Relaxed surfaces of NaLa5S8 (I-4)

Miller indices refer to the conventional cell with roughly a = 8.7 Å, c = 8.8 Å. A slab's termination, or an adsorbate's site, needn't be the most stable one. Unless it was free, the lattice is the bulk crystal's, which may come from another functional.

A (001) slab (15 La, 3 Na and 24 S atoms), relaxed in r2SCAN+rVV10 with the first 16 atoms held:
42
Lattice="8.7118 0 0 0 8.7118 0 0 0 28.7128" pbc="T T F"
S 5.922 3.698 12.178
S 2.79 5.014 12.178
La 0 4.356 12.706
S 0.658 1.566 13.234
S 8.053 7.146 13.234
La 6.517 1.14 13.757
La 2.195 7.572 13.757
S 3.716 1.52 14.465
S 4.995 7.192 14.465
Na 4.356 4.356 14.885
S 7.192 3.716 15.305
S 1.52 4.995 15.305
La 1.14 2.195 16.012
La 7.572 6.517 16.012
S 7.146 0.658 16.535
S 1.566 8.053 16.535
S 7.034 1.258 7.703
La 4.748 0.165 8.482
S 4.834 6.03 8.805
S 3.802 2.794 8.92
La 6.629 3.486 9.319
La 2.112 5.274 9.507
Na 8.593 0.144 10.069
S 8.085 5.957 10.111
S 0.662 2.906 10.233
S 2.692 8.079 10.791
S 5.9 0.603 11.027
La 3.173 2.106 11.575
La 5.506 6.522 11.573
La 4.361 0.003 16.88
S 3.706 2.765 17.506
S 5.001 5.948 17.505
La 6.537 3.315 18.209
La 2.17 5.404 18.184
Na 8.704 0.005 18.894
S 0.669 2.768 18.928
S 8.052 5.952 18.918
S 5.865 0.88 19.721
S 2.846 7.804 19.747
La 3.202 1.908 20.082
La 5.519 6.791 20.082
S 4.445 4.31 20.599

A (112) slab (15 La, 3 Na and 24 S atoms), relaxed in r2SCAN+rVV10 with the first 18 atoms held:
42
Lattice="7.5456 0 0 0 12.3203 0 0 0 26.1491" pbc="T T F"
S 1.035 7.733 11.114
S 4.762 1.553 11.214
S 3.538 9.863 11.378
S 7.211 11.678 11.439
S 2.083 4.587 11.856
S 5.778 4.607 11.933
La 0.038 2.358 12.344
La 3.787 6.906 12.42
S 6.031 8.618 13.141
La 1.256 9.962 13.206
S 2.233 0.642 13.256
La 4.965 11.574 13.254
La 3.769 3.08 13.695
Na 7.542 6.16 13.695
S 6.064 1.573 14.672
S 2.245 7.714 14.772
S 1.022 3.702 14.935
S 4.694 5.518 14.997
S 5.73 3.292 7.983
S 1.943 5.914 8.026
S 0.637 10.569 8.399
S 4.565 10.811 8.377
La 6.374 0.656 8.844
La 2.584 8.628 8.8
La 3.569 3.993 9.481
La 7.368 5.119 9.523
S 1.087 2.328 9.64
S 4.879 6.85 9.653
Na 2.545 12.189 9.936
La 6.273 9.308 10.072
S 7.213 10.625 15.793
La 5.216 8.301 15.895
S 3.422 10.807 15.905
La 1.358 0.9 16.014
La 6.282 3.782 16.713
La 2.455 5.319 16.748
S 3.63 2.672 16.878
Na 5.312 0.278 17.106
S 7.407 6.656 17.158
La 1.559 9.008 17.167
S 7.453 1.805 18.148
S 3.647 7.487 18.133

A (100) slab (30 La, 6 Na and 48 S atoms), relaxed in r2SCAN+rVV10 with the first 32 atoms held:
84
Lattice="8.7118 0 0 0 17.4304 0 0 0 28.6889" pbc="T T F"
S 7.192 3.938 12.157
S 5.922 7.065 12.176
S 7.192 12.653 12.157
S 5.922 15.78 12.176
La 6.551 1.127 12.658
La 6.551 9.843 12.658
S 0.64 0.42 13.037
S 0.64 9.135 13.037
S 3.698 1.651 13.084
S 3.698 10.366 13.084
La 1.14 3.23 13.678
La 3.216 7.588 13.713
La 1.14 11.945 13.678
La 3.216 16.303 13.713
S 0.658 6.008 14.307
S 0.658 14.723 14.307
S 3.716 4.778 14.354
S 3.716 13.493 14.354
La 6.517 5.485 14.734
La 6.517 14.2 14.734
S 7.146 2.707 15.215
S 5.875 8.295 15.234
S 7.146 11.422 15.215
S 5.875 17.01 15.234
Na 0 0 15.873
La 4.356 2.179 15.873
Na 0 8.715 15.873
La 4.356 10.894 15.873
S 1.566 2.707 16.532
S 2.836 8.295 16.513
S 1.566 11.422 16.532
S 2.836 17.01 16.513
S 1.036 2.607 7.966
S 1.036 11.322 7.966
S 4.885 4.972 8.547
La 2.107 5.051 8.515
S 4.885 13.687 8.547
La 2.107 13.766 8.515
S 8.133 5.967 8.825
S 8.133 14.682 8.825
La 7.219 3.254 9.275
La 7.219 11.97 9.275
La 5.629 7.56 9.431
La 5.629 16.275 9.431
S 4.874 1.572 9.809
S 4.874 10.287 9.809
S 7.964 0.459 10.095
S 7.964 9.174 10.095
La 2.053 1.299 10.338
La 2.053 10.014 10.338
S 2.768 7.25 10.542
S 2.768 15.966 10.542
S 1.677 4.051 11.062
S 1.677 12.766 11.062
Na 4.414 4.348 11.538
La 0.059 6.602 11.503
Na 4.414 13.063 11.538
La 0.059 15.317 11.503
La 2.183 5.492 16.949
La 2.183 14.207 16.949
S 4.965 4.817 17.31
S 4.965 13.532 17.31
S 8.11 6.038 17.395
S 8.11 14.753 17.395
La 5.566 7.542 18.226
La 5.566 16.257 18.226
La 7.348 3.342 18.341
La 7.348 12.057 18.341
S 4.898 1.684 18.724
S 4.898 10.399 18.724
La 2.109 1.138 18.855
La 2.109 9.853 18.855
S 8.103 0.371 19.082
S 8.103 9.087 19.082
S 2.916 7.148 19.627
S 2.916 15.863 19.627
S 1.263 3.859 19.685
S 1.263 12.574 19.685
Na 3.971 4.477 20.049
Na 3.971 13.192 20.049
La 0.18 6.469 20.109
La 0.18 15.184 20.109
S 6.46 5.394 20.401
S 6.46 14.11 20.401

A (211) slab (30 La, 6 Na and 48 S atoms), relaxed in r2SCAN+rVV10 with the first 34 atoms held:
84
Lattice="12.3228 0 0 -0.0049 15.0912 0 0 0 26.3424" pbc="T T F"
S 2.3 3.543 11.212
S 2.297 11.089 11.212
S 6.314 2.251 11.377
S 4.448 6.036 11.409
S 6.312 9.797 11.377
S 4.446 13.582 11.409
S 11.571 0.752 11.93
S 11.569 8.298 11.93
S 11.513 4.604 11.985
S 11.511 12.149 11.985
La 9.23 2.456 12.349
La 9.227 10.001 12.349
La 1.536 6.29 12.371
La 1.534 13.835 12.371
S 3.137 1.04 13.188
S 7.606 4.701 13.166
S 3.135 8.586 13.188
S 7.603 12.246 13.166
Na 6.159 0.002 13.26
La 4.68 3.792 13.252
Na 6.157 7.548 13.26
La 4.678 11.338 13.252
La 0.728 2.559 13.672
La 0.725 10.104 13.672
La 9.993 6.293 13.769
La 9.991 13.838 13.769
S 2.375 4.755 14.702
S 2.373 12.3 14.702
S 8.461 1.028 14.769
S 8.459 8.574 14.769
S 0.15 7.282 14.934
S 0.148 14.828 14.934
S 10.61 3.522 14.966
S 10.607 11.067 14.966
S 0.427 4.37 7.984
S 0.425 11.916 7.984
S 5.129 3.278 8.426
S 5.404 7.054 8.404
S 5.126 10.824 8.426
S 5.401 14.6 8.404
La 7.297 1.525 8.773
La 2.965 5.072 8.817
La 7.295 9.07 8.773
La 2.962 12.618 8.817
S 9.159 3.609 9.456
S 9.157 11.155 9.456
La 11.137 5.907 9.568
S 1.449 7.351 9.589
La 11.134 13.453 9.568
S 1.447 14.897 9.589
Na 0.064 2.39 9.811
Na 0.061 9.936 9.811
La 6.797 5.136 10.151
La 6.795 12.682 10.151
La 3.837 1.207 10.324
La 3.835 8.753 10.324
S 8.678 7.294 10.459
S 8.676 14.839 10.459
S 5.468 2.22 15.435
S 5.466 9.766 15.435
La 7.839 3.901 16
S 5.45 5.693 15.953
La 7.836 11.447 16
S 5.448 13.239 15.953
La 2.866 7.391 16.306
La 2.864 14.937 16.306
S 1.156 2.226 16.7
S 1.154 9.771 16.7
La 10.764 1.196 16.772
Na 12.217 4.939 16.832
S 9.359 6.206 16.804
La 10.762 8.742 16.772
Na 12.214 12.484 16.832
S 9.357 13.752 16.804
La 6.779 0.369 17.212
La 6.777 7.915 17.212
La 3.553 3.608 17.293
La 3.551 11.154 17.293
S 8.614 2.319 18.145
S 8.612 9.864 18.145
S 2.075 5.708 18.237
S 2.072 13.253 18.237
S 4.404 1.143 18.4
S 4.402 8.689 18.4

A (211) slab (15 La, 3 Na and 24 S atoms), relaxed in r2SCAN+rVV10 with the first 17 atoms held:
42
Lattice="7.5456 0 0 0.004 12.3228 0 0 0 26.2785" pbc="T T F"
S 1.487 2.299 11.18
S 2.78 6.313 11.345
S 6.54 4.449 11.377
S 4.281 11.57 11.898
S 0.429 11.513 11.953
La 6.285 1.536 12.339
La 2.576 9.229 12.317
S 0.331 7.606 13.134
S 3.99 3.136 13.156
La 1.238 4.68 13.22
Na 5.029 6.157 13.228
La 2.471 0.727 13.64
La 6.285 9.993 13.737
S 0.275 2.375 14.67
S 4.003 8.46 14.737
S 5.293 0.151 14.902
S 1.511 10.609 14.934
S 4.539 10.053 7.768
S 1.853 5.203 8.392
S 5.586 5.503 8.433
La 3.665 7.637 8.714
La 7.442 3.361 8.94
S 5.425 1.454 9.435
S 1.296 9.266 9.467
Na 2.845 11.773 9.472
La 6.233 10.824 9.712
La 0.003 6.896 10.237
La 3.802 3.903 10.254
S 5.265 8.492 10.972
S 6.73 5.349 15.308
S 2.974 5.26 15.844
La 4.921 2.885 15.938
La 1.272 7.762 16.201
Na 0.042 0.103 16.731
S 2.678 1.307 16.742
S 6.457 9.517 16.674
La 3.807 10.864 16.741
La 5.163 7.036 17.151
La 0.845 3.847 17.276
S 6.367 2.253 18.115
S 3.064 8.65 18.172
S 0.066 6.331 18.358

A (231) slab (25 La, 5 Na and 40 S atoms), relaxed in r2SCAN+rVV10 with the first 28 atoms held:
70
Lattice="7.5456 0 0 2.5086 18.824 0 0 0 28.5755" pbc="T T F"
S 6.516 7.702 12.075
S 7.817 17.013 12.06
Na 5.029 1.346 12.474
S 3.986 15.37 12.477
S 6.536 13.166 12.65
La 5.089 5.369 13.078
La 1.238 2.306 13.597
S 5.289 18.644 13.59
S 2.843 7.049 13.77
S 1.76 10.243 13.912
S 5.454 10.322 13.918
La 3.765 12.665 13.899
La 2.467 17.313 13.981
La 6.281 15.8 14.221
S 7.821 4.912 14.389
S 9.029 14.425 14.403
S 3.99 3.27 14.805
Na 7.542 8.069 14.803
S 6.54 1.065 14.978
La 7.601 12.092 15.406
S 5.293 6.543 15.918
La 3.751 9.03 15.925
S 5.356 13.772 16.099
La 3.769 0.564 16.227
S 4.273 16.966 16.24
S 7.967 17.045 16.247
La 2.471 5.212 16.309
La 6.285 3.699 16.549
S 6.68 1.647 8.011
S 7.657 5.138 8.917
La 6.453 7.707 9.219
S 6.87 15.591 9.258
S 2.991 15.992 9.256
La 8.597 17.956 9.29
La 5.133 3.607 9.429
S 3.678 0.929 9.532
La 1.187 2.355 9.623
S 5.519 10.279 9.732
Na 4.887 13.516 10.012
S 1.456 8.574 10.133
S 4.164 6.322 10.187
La 5.066 17.299 10.694
La 8.845 14.549 11.127
S 2.615 12.019 11.215
S 0.315 0.3 11.359
La 1.329 5.958 11.526
S 6.781 3.458 11.648
S 2.982 3.597 11.592
La 3.738 9.189 11.706
La 7.53 10.575 11.708
S 1.478 2.379 16.725
S 2.754 11.662 16.687
S 6.457 9.97 17.131
S 1.484 7.872 17.21
Na 2.342 14.628 17.16
La 0.1 0.046 17.637
S 5.498 1.653 18.308
La 5.863 15.871 18.281
La 6.195 7.338 18.506
La 4.948 12.063 18.518
S 7.584 13.111 18.532
S 7.974 5.078 18.627
S 4.177 5.159 18.766
La 8.733 10.488 18.802
S 5.081 18.522 18.982
Na 3.047 2.514 19.245
S 3.845 9.248 19.246
S 3.934 14.394 19.478
La 2.247 6.888 19.794
S 7.716 8.577 20.579

A (110) slab (20 La, 4 Na and 32 S atoms), relaxed in r2SCAN+rVV10 with the first 18 atoms held:
56
Lattice="7.5456 0 0 -2.5205 14.23 0 0 0 27.9603" pbc="T T F"
S -0.753 5.32 12.427
S 2.942 5.397 12.407
S 1.76 12.435 12.427
S -2.091 12.512 12.407
La 2.576 0.442 13.234
La 5.089 7.557 13.234
S 0.331 2.256 13.338
S 2.843 9.371 13.338
Na 5.029 3.558 13.98
Na -0.004 10.673 13.98
S 5.308 0.439 14.622
S 0.275 7.554 14.622
La 1.238 4.833 14.726
La 3.751 11.948 14.726
S 2.78 2.481 15.534
S 5.293 9.596 15.534
S 3.99 6.138 15.553
S -1.043 13.253 15.553
Na 4.843 13.891 8.209
S 2.905 4.008 8.529
S 5.476 11.181 8.474
La -1.132 8.559 8.84
La 3.862 1.484 8.883
S 6.426 2.49 9.341
S -0.022 6.092 9.323
S 2.521 13.207 9.327
S 1.405 9.658 9.395
S 1.528 0.554 10.191
La 4.958 4.937 10.241
S 4.082 7.717 10.242
La -0.036 11.975 10.293
La 1.148 3.626 10.728
La 3.702 10.679 10.751
S 3.993 2.32 11.621
La 1.278 7.589 11.6
S -1.026 9.452 11.607
La 6.28 0.484 11.68
La -0.032 1.361 16.288
S 6.52 4.101 16.331
La 2.476 8.435 16.35
S 1.51 11.257 16.368
La 3.778 0.086 17.239
La -1.276 7.212 17.199
La 3.796 4.082 17.706
S 1.451 5.848 17.68
La -1.266 11.135 17.683
S 3.964 12.959 17.815
S 5.579 1.89 18.622
S 1.812 2.026 18.64
S 0.473 9.005 18.559
S 4.304 9.151 18.63
La -0.134 4.012 19.081
La 2.331 10.986 19.127
S 5.306 5.7 19.423
S 0.211 12.8 19.493
Na 0.378 0.069 19.762

A (233) slab (30 La, 6 Na and 48 S atoms), relaxed in r2SCAN+rVV10 with the first 32 atoms held:
84
Lattice="12.3228 0 0 -0.0024 14.4474 0 0 0 28.1561" pbc="T T F"
S 11.511 5.948 12.243
S 5.405 13.131 12.156
S 0.15 0.26 12.413
S 4.446 7.479 12.446
La 0.725 3.338 12.704
S 8.534 8.682 12.824
La 3.829 10.48 12.769
S 8.459 1.466 12.905
La 4.678 4.619 12.945
Na 12.315 11.823 12.945
S 7.603 5.452 13.318
La 1.534 7.226 13.409
S 9.294 12.762 13.393
La 3.064 14.407 13.359
S 11.566 9.191 14.014
S 5.349 2.008 14.1
S 10.607 3.539 14.304
S 6.309 10.768 14.27
La 9.991 6.54 14.627
La 6.884 13.846 14.561
S 2.373 4.742 14.682
La 10.839 0.679 14.803
Na 6.154 7.883 14.802
S 2.295 11.973 14.763
S 1.442 1.512 15.176
La 9.225 10.467 15.217
La 7.695 3.286 15.267
S 3.132 8.822 15.251
S 5.405 5.251 15.871
S 11.508 12.516 15.958
S 0.148 6.828 16.128
S 4.443 14.047 16.162
S 3.127 10.716 8.003
S 3.951 0.995 8.528
S 4.956 6.409 8.516
S 11.838 13.693 8.524
S 0.246 8.284 8.717
La 0.641 11.157 9.099
La 4.079 3.853 9.229
La 4.726 12.668 9.243
Na 12.027 5.535 9.359
La 3.033 8.163 9.484
S 7.563 13.4 9.65
La 1.413 0.747 9.758
S 9.248 6.402 9.802
S 11.489 2.704 10.24
S 5.512 9.892 10.355
S 6.394 3.984 10.637
S 10.458 11.238 10.623
La 6.741 7.096 10.688
La 10.053 14.166 10.683
S 2.299 5.386 10.905
S 2.4 12.725 10.921
Na 6.197 1.175 11.078
La 10.884 8.484 11.063
La 9.27 4.027 11.479
S 3.15 2.285 11.625
S 1.458 9.459 11.589
La 7.668 11.223 11.566
S 8.533 0.732 16.513
La 3.897 2.825 16.492
La 0.697 9.921 16.546
Na 0.19 3.829 16.584
S 8.442 7.976 16.581
La 4.537 11.022 16.615
La 1.577 13.786 17.003
S 9.519 4.794 17.319
La 2.832 6.637 17.266
S 7.376 11.891 17.307
S 11.595 0.95 17.962
S 6.506 2.965 18.146
S 5.291 8.351 18.144
La 6.954 5.854 18.162
S 10.436 10.131 18.186
S 2.411 4.138 18.341
S 2.385 11.526 18.301
La 9.891 13.038 18.268
Na 6.354 0.049 18.366
La 10.938 7.256 18.5
La 9.216 2.259 18.835
S 1.162 8.195 18.904
La 7.7 9.488 18.898
S 8.566 7.182 20.126
S 8.544 0.015 20.162

A (121) slab (15 La, 3 Na and 24 S atoms), relaxed in r2SCAN+rVV10 with the first 17 atoms held:
42
Lattice="7.5456 0 0 -0.004 12.3228 0 0 0 26.212" pbc="T T F"
S 4.023 5.414 11.13
S 5.304 9.303 11.278
S 1.473 7.611 11.377
S 6.793 2.304 11.817
S 2.942 2.381 11.839
Na 5.029 0.002 12.281
La 1.252 4.686 12.262
S 6.516 6.319 13.09
S 2.776 10.615 13.089
La 3.769 7.704 13.171
La 7.5 9.235 13.221
La 1.238 0.733 13.565
La 5.089 3.838 13.634
S 2.843 5.357 14.632
S 6.536 11.576 14.687
S 0.275 3.142 14.835
S 3.99 1.45 14.934
S 6.624 1.206 7.98
S 4.352 8.474 8.287
S 0.472 8.859 8.376
La 6.075 10.781 8.749
Na 2.291 6.61 8.774
S 3.664 0.194 9.308
S 0.174 4.512 9.441
La 1.181 1.584 9.645
La 5.106 2.853 9.737
La 6.313 7.049 9.924
La 2.551 9.921 10.068
S 0.291 11.562 10.974
S 1.644 8.414 15.281
S 5.417 8.461 15.645
Na 7.288 5.993 15.936
La 3.742 10.863 16.025
S 1.411 0.354 16.744
La 6.282 1.576 16.688
La 2.482 3.191 16.71
S 5.096 4.239 16.847
La 0.068 10.127 17.144
La 3.274 6.987 17.169
S 1.384 5.256 18.073
S 5.491 11.696 18.109
S 2.536 9.442 18.27

A (211) slab (15 La, 3 Na and 24 S atoms), relaxed in r2SCAN+rVV10 with the first 18 atoms held:
42
Lattice="7.5456 0 0 0.004 12.3228 0 0 0 26.146" pbc="T T F"
S 0.279 8.539 11.146
S 4.003 2.301 11.212
S 1.511 4.45 11.409
S 5.297 6.315 11.377
S 6.797 11.571 11.93
S 2.946 11.514 11.985
La 5.093 9.231 12.349
La 1.256 1.538 12.371
S 6.506 3.138 13.188
S 2.847 7.607 13.166
La 3.755 4.682 13.252
Na 7.546 6.159 13.26
La 4.987 0.729 13.672
La 1.256 9.995 13.769
S 2.792 2.377 14.702
S 6.52 8.462 14.769
S 0.263 0.153 14.934
S 4.027 10.611 14.966
S 7.326 9.914 7.731
S 3.231 0.511 7.994
S 4.323 5.185 8.434
S 0.535 5.471 8.427
La 2.515 2.99 8.762
La 6.274 7.661 8.765
Na 5.513 11.754 8.954
La 1.597 11.078 9.372
S 3.957 9.183 9.626
S 0.24 1.507 9.676
La 6.324 3.922 10.141
La 2.495 6.795 10.094
La 7.514 2.895 15.921
La 3.73 7.845 15.932
S 1.838 5.465 16.03
S 5.469 5.251 16.053
La 6.295 10.866 16.732
Na 2.485 12.265 16.746
S 5.274 1.246 16.899
S 1.408 9.433 16.89
La 7.357 7.153 17.095
La 3.551 3.404 17.223
S 1.382 2.194 18.193
S 5.29 8.654 18.179

A (123) slab (25 La, 5 Na and 40 S atoms), relaxed in r2SCAN+rVV10 with the first 28 atoms held:
70
Lattice="7.5456 0 0 2.5165 18.8198 0 0 0 28.5488" pbc="T T F"
S 1.022 1.384 12.074
S 2.233 10.794 12.175
S 4.694 3.155 12.478
La 3.787 17.104 12.539
S 2.245 5.354 12.672
La 3.769 13.105 13.068
Na 7.542 16.13 13.65
S 6.031 18.648 13.57
S 6.064 11.441 13.742
La 6.285 1.136 13.888
La 5.067 5.93 13.933
S 7.112 8.212 13.875
S 3.261 8.216 13.955
La 2.449 2.71 14.24
S 8.567 13.482 14.403
S 7.262 4.073 14.504
S 4.694 15.254 14.807
La 8.816 10.382 14.868
S 9.791 17.452 15.001
La 1.252 6.384 15.397
S 3.514 11.927 15.899
Na 5.025 9.408 15.979
S 3.548 4.719 16.071
S 4.596 1.49 16.204
La 6.285 13.234 16.217
S 0.745 1.494 16.284
La 5.067 18.029 16.262
La 2.449 14.808 16.569
S 9.609 16.993 8.147
S 8.563 13.521 8.892
Na 2.246 10.709 9.184
La 0.118 0.747 9.309
S 5.673 2.678 9.26
S 2.061 2.96 9.297
La 3.566 14.69 9.338
S 3.249 7.82 9.759
La 7.611 16.145 9.777
S 4.984 17.566 9.776
La 3.911 4.97 10.164
S 7.199 9.872 10.161
S 4.574 12.149 10.306
La 3.738 1.15 10.697
Na 7.565 3.942 11.151
S 6.111 6.391 11.283
La 7.425 12.48 11.327
S 8.612 18.275 11.412
La 1.135 7.914 11.553
La 4.889 9.338 11.596
S 5.71 14.923 11.661
S 2.057 15.005 11.681
S 6.009 6.789 16.714
S 7.289 16.091 16.799
La 6.34 3.857 17.203
S 2.164 8.572 17.155
S 7.242 10.703 17.32
La 8.84 18.461 17.573
Na 2.904 2.778 18.285
S 1.089 5.378 18.414
S 3.533 16.807 18.382
La 3.727 6.479 18.484
La 2.61 11.094 18.545
La 7.446 7.987 18.808
S 4.56 13.369 18.83
S 8.232 13.575 18.883
S 6.613 18.441 19.236
La 6.131 15.785 19.282
S 4.952 4.311 19.52
S 4.831 9.231 19.465
La 6.497 11.52 19.869
S 8.597 9.896 20.596

A (501) slab (30 La, 6 Na and 48 S atoms), relaxed in r2SCAN+rVV10 with the first 33 atoms held:
84
Lattice="8.7118 0 0 4.3559 22.2192 0 0 0 25.8855" pbc="T T F"
S 3.698 0.458 11.237
S 10.231 11.679 11.231
La 7.572 19.829 11.309
S 5.922 5.945 11.408
S 8.072 16.948 11.387
S 5.014 18.164 11.583
S 11.502 14.749 11.826
Na 4.356 11.965 11.941
La 10.872 17.567 11.898
La 1.14 1.89 12.13
La 6.551 8.574 12.425
La 8.712 14.102 12.368
S 7.192 11.428 12.485
S 9.351 7.806 12.659
S 3.698 9.004 12.946
S 10.231 20.225 12.94
La 3.216 6.156 13.018
S 3.716 3.275 13.096
S 5.922 14.491 13.117
S 9.37 4.491 13.291
S 7.146 1.076 13.534
La 6.517 3.894 13.607
Na 4.356 20.511 13.649
La 9.852 10.436 13.838
La 4.356 0.429 14.076
La 6.551 17.12 14.134
S 7.192 19.974 14.194
S 9.351 16.352 14.367
S 5.875 6.552 14.648
La 3.216 14.702 14.727
S 3.698 17.55 14.654
S 1.566 0.818 14.825
S 3.716 11.821 14.804
S 12.768 22.041 7.833
S 7.346 5.287 7.921
La 7.599 2.533 8.052
S 9.875 11.063 8.051
S 5.102 1.356 8.296
S 6.964 19.643 8.499
La 2.411 0.307 8.658
Na 9.041 17.36 8.679
La 5.477 7.082 8.924
S 11.921 16.528 8.914
La 4.236 19.313 8.971
La 10.942 13.464 9.095
S 4.953 12.981 9.288
S 1.512 2.935 9.375
La 7.402 11.353 9.538
S 8.171 14.19 9.548
S 7.991 8.344 9.683
S 10.24 19.595 9.78
S 4.942 9.604 9.861
S 2.82 6.369 10.003
La 2.052 9.185 10.101
Na 4.282 3.374 10.186
La 8.768 5.534 10.434
La 5.524 15.486 10.399
La 6.503 0.015 10.599
S 7.252 2.875 10.847
S 4.961 21.493 11.005
S 7.181 9.564 15.168
S 9.312 13.011 15.206
La 6.479 12.327 15.318
Na 8.887 7.162 15.437
La 9.863 19.042 15.518
La 4.408 9.019 15.786
La 1.919 3.372 15.879
S 4.814 2.668 16.195
S 2.918 6.082 16.165
S 5.837 15.066 16.309
S 7.874 3.978 16.389
La 7.478 0.966 16.488
S 10.463 9.567 16.593
S 9.316 21.573 16.677
S 12.474 20.147 16.834
Na 8.589 15.495 16.899
La 6.477 21.076 16.875
La 5.435 5.137 16.976
S 7.234 18.21 17.074
La 2.58 12.073 17.367
La 4.527 17.269 17.351
S 11.296 15.138 17.583
S 5.095 11.093 17.694
S 1.099 1.325 17.973
